Relaxed structures: R-3m PtCoO2(0001) on Fm-3m Al(111)

1 cell of PtCoO2(0001) on 1 of Al(111), with [11-20] along [10-1]; the film is strained by −0.1% and −0.1% in the plane and +0.2% along its normal. The learned potential PET-MAD placed the film on the substrate, for up to three pairs of terminations. DFT then relaxed up to 6 Å on each side of the interface, with the rest of the substrate held and the rest of the film rigid, and the same atoms of each slab alone.

The strained slab of R-3m PtCoO2(0001) alone (2 Co, 4 O and 2 Pt atoms), relaxed in r2SCAN+rVV10:
8
Lattice="2.8127 0 0 -1.4063 2.4359 0 0 0 23.04" pbc="T T F"
Pt 1.405 0.798 6.617
O 1.406 0.797 8.665
Co 1.405 2.421 9.629
O -0.001 1.609 10.604
Pt 0.001 1.611 12.607
O 0.004 1.61 14.577
Co 1.41 0.799 15.576
O 1.411 2.424 16.447
